Relaxed structures: F-43m InAs(111)A on R-3m KErTe2(0001)

4 cells of InAs(111)A on 4 of KErTe2(0001), with [1-10] along [1-210]; the film is strained by +2.9% and +2.9% in the plane and −1.7% along its normal. The learned potential PET-MAD placed the film on the substrate, for up to three pairs of terminations. DFT then relaxed up to 6 Å on each side of the interface, with the rest of the substrate held and the rest of the film rigid, and the same atoms of each slab alone.

The interface (28 As, 12 Er, 28 In, 12 K and 24 Te atoms), relaxed in r2SCAN+rVV10:
104
Lattice="-8.857 0 0 4.4285 -7.6704 0 0 0 61.44" pbc="T T F"
K -2.227 -3.847 6.897
K -4.441 -0.012 6.897
Te -4.461 -5.135 8.898
Te 0.036 -5.095 8.899
Te -6.676 -1.3 8.898
Te -2.178 -1.26 8.899
Er -2.231 -6.404 10.628
Er 2.228 -6.388 10.645
Er -4.446 -2.569 10.628
Er 0.013 -2.553 10.645
Te -2.214 -3.835 12.365
Te 2.214 -3.835 12.365
Te -4.428 0 12.365
Te 0 0 12.365
K -4.428 -5.114 14.719
K 0 -5.114 14.719
K -6.643 -1.278 14.719
K -2.214 -1.278 14.719
Te -2.214 -6.392 17.073
Te 2.214 -6.392 17.073
Te -4.428 -2.557 17.073
Te 0 -2.557 17.073
Er -2.214 -3.835 18.772
Er 2.214 -3.835 18.772
Er -4.428 0 18.772
Er 0 0 18.772
Te -4.428 -5.114 20.472
Te 0 -5.114 20.472
Te -6.643 -1.278 20.472
Te -2.214 -1.278 20.472
K -2.214 -6.392 22.826
K 2.214 -6.392 22.826
K -4.428 -2.557 22.826
K 0 -2.557 22.826
Te -2.214 -3.835 25.18
Te 2.214 -3.835 25.18
Te -4.428 0 25.18
Te 0 0 25.18
Er -4.446 -5.101 26.838
Er -6.643 -1.298 26.838
Er 0.005 -5.109 26.902
Er -2.204 -1.27 26.935
Te -2.298 -6.436 28.385
Te -4.481 -2.581 28.565
Te 2.283 -6.341 28.675
Te 0.077 -2.517 28.678
K -0.186 -7.558 30.449
K -2.219 -4.041 30.445
In 2.44 -6.164 31.991
In 0.311 -2.466 31.984
In -4.643 -2.676 32.444
As 0.074 -5.058 32.467
As -2.151 -1.236 32.47
As -4.071 -5.23 32.613
As -6.571 -0.908 32.611
In 0.104 -5.034 35.119
In -4.347 -5.064 35.247
In -6.574 -1.201 35.248
In -2.14 -1.219 35.159
As -4.372 -7.617 36.038
As 0.09 -7.585 36.007
As -6.562 -3.766 36.033
As -2.113 -3.772 36.008
In -4.354 -7.588 38.662
In 0.075 -7.588 38.662
In -6.568 -3.753 38.662
In -2.14 -3.753 38.662
As -2.139 -6.311 39.478
As 2.289 -6.311 39.478
As -4.353 -2.476 39.478
As 0.075 -2.476 39.478
In -2.14 -6.31 42.117
In 2.289 -6.31 42.117
In -4.354 -2.475 42.117
In 0.075 -2.475 42.117
As -4.353 -5.032 42.934
As 0.075 -5.032 42.934
As -6.568 -1.197 42.934
As -2.139 -1.197 42.934
In -4.354 -5.032 45.573
In 0.075 -5.032 45.573
In -6.568 -1.196 45.573
In -2.14 -1.196 45.573
As -4.353 -7.589 46.389
As 0.075 -7.589 46.389
As -6.568 -3.754 46.389
As -2.139 -3.754 46.389
In -4.354 -7.588 49.029
In 0.075 -7.588 49.029
In -6.568 -3.753 49.029
In -2.14 -3.753 49.029
As -2.136 -6.309 49.755
As 2.285 -6.308 49.755
As 0.076 -2.48 49.751
As -4.354 -2.475 50.047
In -1.972 -6.204 52.361
In 2.107 -6.205 52.357
In 0.069 -2.677 52.356
In -4.359 -2.467 52.8
As -4.364 -5.178 53.258
As -6.706 -1.121 53.254
As -2.012 -1.115 53.254
As 0.071 -5.032 53.545
In -4.358 -7.586 54.496

The strained slab of F-43m InAs(111)A alone (28 As and 28 In atoms), relaxed in r2SCAN+rVV10:
56
Lattice="-8.857 0 0 4.4285 -7.6704 0 0 0 35.84" pbc="T T F"
In 2.322 -6.119 6.897
As -4.077 -5.186 6.94
As -0.129 -5.165 6.941
In -4.5 -2.592 6.898
In 0.27 -2.581 6.898
As -6.549 -0.944 6.941
As -2.119 -1.204 6.983
In -4.317 -5.046 9.614
In 0.087 -5.044 9.615
In -6.544 -1.191 9.616
In -2.117 -1.203 9.673
As -4.327 -7.594 10.479
As 0.094 -7.592 10.478
As -6.544 -3.761 10.47
As -2.116 -3.763 10.479
In -4.34 -7.588 13.116
In 0.089 -7.588 13.116
In -6.554 -3.753 13.116
In -2.126 -3.753 13.116
As -2.125 -6.31 13.932
As 2.303 -6.31 13.932
As -4.339 -2.475 13.932
As 0.089 -2.475 13.932
In -2.126 -6.309 16.572
In 2.303 -6.309 16.572
In -4.34 -2.474 16.572
In 0.089 -2.474 16.572
As -4.339 -5.032 17.388
As 0.089 -5.032 17.388
As -6.553 -1.197 17.388
As -2.125 -1.197 17.388
In -4.34 -5.031 20.027
In 0.089 -5.031 20.027
In -6.554 -1.196 20.027
In -2.126 -1.196 20.027
As -4.339 -7.589 20.843
As 0.089 -7.589 20.843
As -6.553 -3.753 20.843
As -2.125 -3.753 20.843
In -4.34 -7.588 23.483
In 0.089 -7.588 23.483
In -6.554 -3.753 23.483
In -2.126 -3.753 23.483
As -2.122 -6.308 24.209
As 2.299 -6.308 24.209
As 0.09 -2.479 24.205
As -4.34 -2.474 24.501
In -1.958 -6.203 26.815
In 2.121 -6.204 26.811
In 0.083 -2.676 26.81
In -4.345 -2.467 27.254
As -4.35 -5.177 27.712
As -6.692 -1.12 27.708
As -1.998 -1.115 27.708
As 0.085 -5.031 27.999
In -4.343 -7.585 28.951

The interface (28 As, 12 Er, 28 In, 12 K and 24 Te atoms), relaxed in r2SCAN+rVV10:
104
Lattice="-8.857 0 0 4.4285 -7.6704 0 0 0 61.44" pbc="T T F"
K -2.227 -3.847 6.682
K -4.441 -0.012 6.682
Te -4.461 -5.135 8.682
Te 0.036 -5.095 8.683
Te -6.676 -1.3 8.682
Te -2.178 -1.26 8.683
Er -2.231 -6.404 10.413
Er 2.228 -6.388 10.43
Er -4.446 -2.569 10.413
Er 0.013 -2.553 10.43
Te -2.214 -3.835 12.149
Te 2.214 -3.835 12.149
Te -4.428 0 12.149
Te 0 0 12.149
K -4.428 -5.114 14.503
K 0 -5.114 14.503
K -6.643 -1.278 14.503
K -2.214 -1.278 14.503
Te -2.214 -6.392 16.857
Te 2.214 -6.392 16.857
Te -4.428 -2.557 16.857
Te 0 -2.557 16.857
Er -2.214 -3.835 18.556
Er 2.214 -3.835 18.556
Er -4.428 0 18.556
Er 0 0 18.556
Te -4.428 -5.114 20.256
Te 0 -5.114 20.256
Te -6.643 -1.278 20.256
Te -2.214 -1.278 20.256
K -2.214 -6.392 22.61
K 2.214 -6.392 22.61
K -4.428 -2.557 22.61
K 0 -2.557 22.61
Te -2.214 -3.835 24.964
Te 2.214 -3.835 24.964
Te -4.428 0 24.964
Te 0 0 24.964
Er -6.654 -1.281 26.635
Er 0.03 -5.154 26.671
Er -4.428 -5.12 26.652
Er -2.206 -1.249 26.678
Te 2.29 -6.367 28.34
Te -4.47 -2.553 28.344
Te 0.014 -2.592 28.35
Te -2.249 -6.446 28.387
K 0.152 -7.489 30.491
K -2.292 -3.843 30.529
In -7.854 -1.164 30.982
As -5.353 -2.851 31.515
In -5.555 -5.111 33.332
In -3.768 -1.803 33.464
As -3.482 -6.778 33.659
As 0.958 -6.673 33.693
As -1.213 -2.637 33.691
In -1.359 -5.258 33.752
As -6.373 -2.677 33.992
In -3.319 -6.615 36.35
In 1.131 -6.609 36.395
In -1.082 -2.747 36.371
In -5.477 -2.771 36.497
As -3.299 -4.045 37.243
As 1.13 -4.045 37.243
As -5.513 -0.209 37.243
As -1.084 -0.209 37.243
In -3.299 -4.045 39.883
In 1.129 -4.045 39.883
In -5.514 -0.209 39.883
In -1.085 -0.209 39.883
As -5.513 -5.323 40.699
As -1.084 -5.323 40.699
As -7.727 -1.488 40.699
As -3.299 -1.488 40.699
In -5.514 -5.323 43.338
In -1.085 -5.323 43.338
In -7.728 -1.488 43.338
In -3.299 -1.488 43.338
As -3.299 -6.601 44.154
As 1.13 -6.601 44.154
As -5.513 -2.766 44.154
As -1.084 -2.766 44.154
In -3.299 -6.601 46.794
In 1.129 -6.601 46.794
In -5.514 -2.766 46.794
In -1.085 -2.766 46.794
As -3.299 -4.045 47.61
As 1.13 -4.045 47.61
As -5.513 -0.209 47.61
As -1.084 -0.209 47.61
In -5.522 -0.217 50.233
In -3.326 -4.063 50.25
In 1.135 -4.062 50.251
In -1.094 -0.2 50.251
As -5.523 -5.331 51.035
As -1.095 -5.31 51.069
As -7.753 -1.507 51.068
As -3.29 -1.508 51.067
In -1.101 -5.87 53.648
In -7.268 -1.227 53.646
In -3.768 -1.236 53.643
In -5.534 -5.332 53.669
As -3.362 -6.584 54.771
As 1.161 -6.59 54.773
As -5.52 -2.828 54.774

The strained slab of F-43m InAs(111)A alone (28 As and 28 In atoms), relaxed in r2SCAN+rVV10:
56
Lattice="-8.857 0 0 4.4285 -7.6704 0 0 0 38.4" pbc="T T F"
As -1.018 -0.196 7.302
In -5.439 -5.605 8.933
In -7.923 -1.325 8.93
In -2.973 -1.337 8.93
As -5.448 -2.756 9.486
In -0.997 -5.323 9.959
As -3.218 -6.587 10.083
As 1.212 -6.601 10.101
As -1.013 -2.768 10.085
In -5.441 -2.764 12.331
In -3.216 -6.594 12.702
In 1.189 -6.593 12.714
In -1.013 -2.777 12.704
As -3.226 -4.044 13.433
As 1.202 -4.044 13.433
As -5.441 -0.208 13.433
As -1.012 -0.208 13.433
In -3.227 -4.044 16.073
In 1.201 -4.044 16.073
In -5.441 -0.209 16.073
In -1.013 -0.209 16.073
As -5.441 -5.322 16.889
As -1.012 -5.322 16.889
As -7.655 -1.487 16.889
As -3.226 -1.487 16.889
In -5.441 -5.322 19.528
In -1.013 -5.322 19.528
In -7.656 -1.487 19.528
In -3.227 -1.487 19.528
As -3.226 -6.601 20.345
As 1.202 -6.601 20.345
As -5.441 -2.765 20.345
As -1.012 -2.765 20.345
In -3.227 -6.601 22.984
In 1.201 -6.601 22.984
In -5.442 -2.765 22.984
In -1.013 -2.765 22.984
As -3.226 -4.044 23.8
As 1.202 -4.044 23.8
As -5.441 -0.208 23.8
As -1.012 -0.208 23.8
In -3.254 -4.062 26.441
In 1.207 -4.061 26.441
In -5.45 -0.216 26.423
In -1.022 -0.199 26.441
As -5.451 -5.33 27.225
As -1.023 -5.309 27.26
As -7.681 -1.506 27.258
As -3.218 -1.507 27.257
In -1.029 -5.869 29.838
In -7.196 -1.226 29.837
In -3.696 -1.236 29.834
In -5.462 -5.331 29.859
As -3.29 -6.583 30.961
As 1.233 -6.589 30.963
As -5.448 -2.827 30.965
